Relaxed structures from a DFT study of SiH2F adsorbed on Si-terminated tetragonal MoSi2(112)

They can include metastable forms and reference structures, such as a clean host or a free molecule. Learned potentials proposed many of the starting structures, and made any amorphous part.

A slab (FH2Mo24Si61), relaxed in rev-vdW-DF2 with the first 48 atoms held:
88
Lattice="12.8556 0 0 -3.222 9.6417 0 0 0 25" pbc="T T F"
Si 3.178 3.18 6
Si 9.606 3.18 6
Si -0.039 6.394 6
Si 6.389 6.394 6
Si 3.172 9.608 6
Si 9.6 9.608 6
Si 5.609 2.397 6.673
Si 12.036 2.397 6.673
Si 2.392 5.611 6.673
Si 8.82 5.611 6.673
Si -0.825 8.825 6.673
Si 5.603 8.825 6.673
Mo 1.581 1.583 7.321
Mo 8.009 1.583 7.321
Mo 4.793 4.797 7.321
Mo 11.22 4.797 7.321
Mo 1.576 8.011 7.321
Mo 8.004 8.011 7.321
Si 3.982 0.769 7.968
Si 10.41 0.769 7.968
Si 0.765 3.983 7.968
Si 7.193 3.983 7.968
Si 3.977 7.197 7.968
Si 10.404 7.197 7.968
Si 3.196 3.199 8.641
Si 9.624 3.199 8.641
Si -0.02 6.413 8.641
Si 6.407 6.413 8.641
Si 3.191 9.627 8.641
Si 9.619 9.627 8.641
Mo 5.597 2.385 9.289
Mo 12.024 2.385 9.289
Mo 2.38 5.599 9.289
Mo 8.808 5.599 9.289
Mo -0.836 8.813 9.289
Mo 5.591 8.813 9.289
Si 1.57 1.571 9.937
Si 7.997 1.571 9.937
Si 4.781 4.785 9.937
Si 11.209 4.785 9.937
Si 1.564 7.999 9.937
Si 7.992 7.999 9.937
Si 4 0.787 10.609
Si 10.428 0.787 10.609
Si 0.784 4.001 10.609
Si 7.212 4.001 10.609
Si 3.995 7.215 10.609
Si 10.423 7.215 10.609
Mo 3.198 3.187 11.255
Mo 9.618 3.191 11.265
Mo -0.031 6.41 11.259
Mo 6.402 6.404 11.261
Mo 3.182 9.617 11.263
Mo 9.613 9.62 11.265
Si 5.605 2.405 11.847
Si 2.397 5.615 11.844
Si 8.821 5.617 11.847
Si -0.829 8.834 11.846
Si 5.6 8.83 11.848
Si 12.042 2.398 11.864
Si 8.018 1.57 12.731
Si 4.801 4.785 12.734
Si 11.239 4.78 12.737
Si 1.582 7.995 12.723
Si 8.013 7.998 12.729
Si 1.579 1.586 12.755
Mo 0.807 4.015 13.14
Mo 4.019 0.804 13.168
Mo 10.442 0.8 13.161
Mo 7.239 4.02 13.168
Mo -2.41 7.238 13.176
Mo 4.016 7.234 13.173
Si 9.664 3.138 13.863
Si 3.213 3.154 13.858
Si -0.001 6.347 13.864
Si 6.428 6.363 13.858
Si 3.209 9.574 13.861
Si 9.616 9.601 13.857
Si 5.819 2.301 14.316
Si 2.542 5.532 14.309
Si 9.025 5.519 14.316
Si -0.614 8.722 14.313
Si 5.819 8.736 14.318
Si -0.632 2.311 14.451
Si -0.599 2.421 16.798
H 0.761 2.064 17.308
F -0.899 3.95 17.253
H 11.218 1.559 17.441

A slab (FH2Mo24Si61), relaxed in rev-vdW-DF2 with the first 48 atoms held:
88
Lattice="12.8556 0 0 -3.222 9.6417 0 0 0 25" pbc="T T F"
Si 3.178 3.18 6
Si 9.606 3.18 6
Si -0.039 6.394 6
Si 6.389 6.394 6
Si 3.172 9.608 6
Si 9.6 9.608 6
Si 5.609 2.397 6.673
Si 12.036 2.397 6.673
Si 2.392 5.611 6.673
Si 8.82 5.611 6.673
Si -0.825 8.825 6.673
Si 5.603 8.825 6.673
Mo 1.581 1.583 7.321
Mo 8.009 1.583 7.321
Mo 4.793 4.797 7.321
Mo 11.22 4.797 7.321
Mo 1.576 8.011 7.321
Mo 8.004 8.011 7.321
Si 3.982 0.769 7.968
Si 10.41 0.769 7.968
Si 0.765 3.983 7.968
Si 7.193 3.983 7.968
Si 3.977 7.197 7.968
Si 10.404 7.197 7.968
Si 3.196 3.199 8.641
Si 9.624 3.199 8.641
Si -0.02 6.413 8.641
Si 6.407 6.413 8.641
Si 3.191 9.627 8.641
Si 9.619 9.627 8.641
Mo 5.597 2.385 9.289
Mo 12.024 2.385 9.289
Mo 2.38 5.599 9.289
Mo 8.808 5.599 9.289
Mo -0.836 8.813 9.289
Mo 5.591 8.813 9.289
Si 1.57 1.571 9.937
Si 7.997 1.571 9.937
Si 4.781 4.785 9.937
Si 11.209 4.785 9.937
Si 1.564 7.999 9.937
Si 7.992 7.999 9.937
Si 4 0.787 10.609
Si 10.428 0.787 10.609
Si 0.784 4.001 10.609
Si 7.212 4.001 10.609
Si 3.995 7.215 10.609
Si 10.423 7.215 10.609
Mo 3.198 3.187 11.255
Mo 9.618 3.189 11.264
Mo -0.031 6.409 11.26
Mo 6.402 6.404 11.261
Mo 3.182 9.617 11.264
Mo 9.612 9.619 11.263
Si 5.605 2.405 11.847
Si 2.397 5.615 11.845
Si 8.822 5.616 11.846
Si -0.829 8.834 11.846
Si 5.599 8.831 11.847
Si 12.041 2.4 11.864
Si 8.019 1.57 12.73
Si 4.801 4.784 12.732
Si 11.239 4.776 12.74
Si 1.584 7.995 12.723
Si 8.015 7.997 12.727
Si 1.579 1.584 12.753
Mo 0.808 4.014 13.141
Mo 4.019 0.804 13.169
Mo 10.444 0.801 13.164
Mo 7.238 4.02 13.167
Mo -2.41 7.237 13.175
Mo 4.017 7.234 13.174
Si 9.663 3.137 13.861
Si 3.214 3.15 13.858
Si 0.001 6.344 13.864
Si 6.429 6.36 13.859
Si 3.209 9.572 13.863
Si 9.621 9.592 13.854
Si 5.825 2.296 14.315
Si 2.553 5.522 14.31
Si 9.033 5.512 14.315
Si -0.606 8.717 14.314
Si 5.828 8.73 14.316
Si -0.613 2.288 14.443
Si -0.467 2.64 16.754
H -0.981 4.007 17.075
H 0.965 2.524 17.172
F 11.535 1.575 17.628

A slab (FH2Mo24Si61), relaxed in rev-vdW-DF2 with the first 48 atoms held:
88
Lattice="12.8556 0 0 -3.222 9.6417 0 0 0 25" pbc="T T F"
Si 3.178 3.18 6
Si 9.606 3.18 6
Si -0.039 6.394 6
Si 6.389 6.394 6
Si 3.172 9.608 6
Si 9.6 9.608 6
Si 5.609 2.397 6.673
Si 12.036 2.397 6.673
Si 2.392 5.611 6.673
Si 8.82 5.611 6.673
Si -0.825 8.825 6.673
Si 5.603 8.825 6.673
Mo 1.581 1.583 7.321
Mo 8.009 1.583 7.321
Mo 4.793 4.797 7.321
Mo 11.22 4.797 7.321
Mo 1.576 8.011 7.321
Mo 8.004 8.011 7.321
Si 3.982 0.769 7.968
Si 10.41 0.769 7.968
Si 0.765 3.983 7.968
Si 7.193 3.983 7.968
Si 3.977 7.197 7.968
Si 10.404 7.197 7.968
Si 3.196 3.199 8.641
Si 9.624 3.199 8.641
Si -0.02 6.413 8.641
Si 6.407 6.413 8.641
Si 3.191 9.627 8.641
Si 9.619 9.627 8.641
Mo 5.597 2.385 9.289
Mo 12.024 2.385 9.289
Mo 2.38 5.599 9.289
Mo 8.808 5.599 9.289
Mo -0.836 8.813 9.289
Mo 5.591 8.813 9.289
Si 1.57 1.571 9.937
Si 7.997 1.571 9.937
Si 4.781 4.785 9.937
Si 11.209 4.785 9.937
Si 1.564 7.999 9.937
Si 7.992 7.999 9.937
Si 4 0.787 10.609
Si 10.428 0.787 10.609
Si 0.784 4.001 10.609
Si 7.212 4.001 10.609
Si 3.995 7.215 10.609
Si 10.423 7.215 10.609
Mo 3.191 3.191 11.261
Mo 9.614 3.195 11.261
Mo -0.03 6.403 11.263
Mo 6.402 6.406 11.264
Mo 3.184 9.617 11.263
Mo 9.62 9.615 11.256
Si 5.61 2.403 11.846
Si 12.041 2.402 11.844
Si 2.389 5.617 11.848
Si 8.816 5.619 11.846
Si -0.829 8.833 11.847
Si 5.606 8.827 11.868
Si 1.59 1.57 12.733
Si 8.028 1.562 12.741
Si 4.803 4.782 12.727
Si 11.228 4.781 12.723
Si 1.585 7.997 12.729
Si 8.007 8.014 12.74
Mo 10.452 0.799 13.143
Mo 4.026 0.806 13.167
Mo 0.806 4.02 13.174
Mo 7.234 4.024 13.175
Mo -2.415 7.233 13.169
Mo 4.011 7.229 13.165
Si 3.219 3.145 13.859
Si 9.645 3.131 13.864
Si -0.002 6.358 13.863
Si 6.406 6.378 13.852
Si 3.227 9.562 13.859
Si 9.635 9.577 13.86
Si -0.655 2.308 14.307
Si 5.83 2.291 14.314
Si 2.62 5.513 14.318
Si 9.037 5.504 14.313
Si -0.609 8.724 14.315
Si 5.831 8.709 14.456
Si 5.625 8.815 16.794
H 7.823 0.194 17.181
H 5.274 7.486 17.383
F 7.034 9.276 17.451

A slab (FH2Mo24Si61), relaxed in rev-vdW-DF2 with the first 48 atoms held:
88
Lattice="12.8556 0 0 -3.222 9.6417 0 0 0 25" pbc="T T F"
Si 3.178 3.18 6
Si 9.606 3.18 6
Si -0.039 6.394 6
Si 6.389 6.394 6
Si 3.172 9.608 6
Si 9.6 9.608 6
Si 5.609 2.397 6.673
Si 12.036 2.397 6.673
Si 2.392 5.611 6.673
Si 8.82 5.611 6.673
Si -0.825 8.825 6.673
Si 5.603 8.825 6.673
Mo 1.581 1.583 7.321
Mo 8.009 1.583 7.321
Mo 4.793 4.797 7.321
Mo 11.22 4.797 7.321
Mo 1.576 8.011 7.321
Mo 8.004 8.011 7.321
Si 3.982 0.769 7.968
Si 10.41 0.769 7.968
Si 0.765 3.983 7.968
Si 7.193 3.983 7.968
Si 3.977 7.197 7.968
Si 10.404 7.197 7.968
Si 3.196 3.199 8.641
Si 9.624 3.199 8.641
Si -0.02 6.413 8.641
Si 6.407 6.413 8.641
Si 3.191 9.627 8.641
Si 9.619 9.627 8.641
Mo 5.597 2.385 9.289
Mo 12.024 2.385 9.289
Mo 2.38 5.599 9.289
Mo 8.808 5.599 9.289
Mo -0.836 8.813 9.289
Mo 5.591 8.813 9.289
Si 1.57 1.571 9.937
Si 7.997 1.571 9.937
Si 4.781 4.785 9.937
Si 11.209 4.785 9.937
Si 1.564 7.999 9.937
Si 7.992 7.999 9.937
Si 4 0.787 10.609
Si 10.428 0.787 10.609
Si 0.784 4.001 10.609
Si 7.212 4.001 10.609
Si 3.995 7.215 10.609
Si 10.423 7.215 10.609
Mo 3.188 3.19 11.263
Mo 9.618 3.192 11.263
Mo -0.018 6.401 11.255
Mo 6.401 6.403 11.263
Mo 3.185 9.618 11.261
Mo 9.608 9.623 11.259
Si 5.605 2.403 11.847
Si 12.031 2.407 11.846
Si 2.388 5.619 11.847
Si -0.82 8.829 11.845
Si 5.606 8.83 11.846
Si 8.824 5.614 11.864
Si 1.589 1.567 12.722
Si 8.02 1.569 12.728
Si 4.802 4.784 12.73
Si 1.584 7.998 12.733
Si 8.022 7.99 12.74
Si 11.217 4.798 12.753
Mo -2.408 7.229 13.141
Mo 4.022 0.806 13.174
Mo 10.451 0.81 13.175
Mo 0.802 4.018 13.169
Mo 7.228 4.016 13.164
Mo 4.021 7.234 13.167
Si 3.214 3.144 13.863
Si 9.626 3.164 13.854
Si -0.003 6.365 13.858
Si 6.445 6.352 13.861
Si 3.212 9.575 13.859
Si 9.64 9.558 13.863
Si -0.6 2.288 14.314
Si 5.831 2.304 14.316
Si 2.607 5.511 14.315
Si -0.666 8.737 14.311
Si 5.813 8.728 14.316
Si 9.026 5.5 14.442
Si 9.183 5.885 16.747
H 8.66 7.254 17.043
H 10.618 5.788 17.156
F 8.345 4.83 17.648

A slab (FH2Mo24Si61), relaxed in rev-vdW-DF2 with the first 48 atoms held:
88
Lattice="12.8556 0 0 -3.222 9.6417 0 0 0 25" pbc="T T F"
Si 3.178 3.18 6
Si 9.606 3.18 6
Si -0.039 6.394 6
Si 6.389 6.394 6
Si 3.172 9.608 6
Si 9.6 9.608 6
Si 5.609 2.397 6.673
Si 12.036 2.397 6.673
Si 2.392 5.611 6.673
Si 8.82 5.611 6.673
Si -0.825 8.825 6.673
Si 5.603 8.825 6.673
Mo 1.581 1.583 7.321
Mo 8.009 1.583 7.321
Mo 4.793 4.797 7.321
Mo 11.22 4.797 7.321
Mo 1.576 8.011 7.321
Mo 8.004 8.011 7.321
Si 3.982 0.769 7.968
Si 10.41 0.769 7.968
Si 0.765 3.983 7.968
Si 7.193 3.983 7.968
Si 3.977 7.197 7.968
Si 10.404 7.197 7.968
Si 3.196 3.199 8.641
Si 9.624 3.199 8.641
Si -0.02 6.413 8.641
Si 6.407 6.413 8.641
Si 3.191 9.627 8.641
Si 9.619 9.627 8.641
Mo 5.597 2.385 9.289
Mo 12.024 2.385 9.289
Mo 2.38 5.599 9.289
Mo 8.808 5.599 9.289
Mo -0.836 8.813 9.289
Mo 5.591 8.813 9.289
Si 1.57 1.571 9.937
Si 7.997 1.571 9.937
Si 4.781 4.785 9.937
Si 11.209 4.785 9.937
Si 1.564 7.999 9.937
Si 7.992 7.999 9.937
Si 4 0.787 10.609
Si 10.428 0.787 10.609
Si 0.784 4.001 10.609
Si 7.212 4.001 10.609
Si 3.995 7.215 10.609
Si 10.423 7.215 10.609
Mo 3.186 3.195 11.26
Mo 9.618 3.191 11.261
Mo -0.026 6.406 11.264
Mo 6.398 6.403 11.263
Mo 3.193 9.615 11.256
Mo 9.612 9.617 11.263
Si 5.614 2.402 11.844
Si 12.037 2.403 11.846
Si 2.388 5.619 11.846
Si 8.816 5.617 11.848
Si 5.6 8.833 11.847
Si -0.821 8.827 11.868
Si 1.6 1.562 12.74
Si 8.017 1.57 12.733
Si 4.8 4.781 12.723
Si 11.231 4.782 12.726
Si 1.578 8.014 12.742
Si 8.013 7.997 12.73
Mo 4.024 0.799 13.142
Mo 10.453 0.806 13.167
Mo 0.807 4.024 13.175
Mo 7.234 4.021 13.173
Mo -2.417 7.229 13.164
Mo 4.013 7.232 13.168
Si 3.218 3.131 13.863
Si 9.646 3.146 13.858
Si -0.023 6.379 13.852
Si 6.426 6.358 13.862
Si 3.208 9.576 13.86
Si 9.656 9.563 13.859
Si -0.6 2.292 14.314
Si 5.771 2.309 14.306
Si 2.607 5.506 14.313
Si 9.048 5.514 14.318
Si 5.817 8.725 14.315
Si -0.599 8.712 14.456
Si -0.782 8.792 16.798
H 1.416 0.159 17.213
H -1.116 7.454 17.374
F 0.634 9.253 17.442
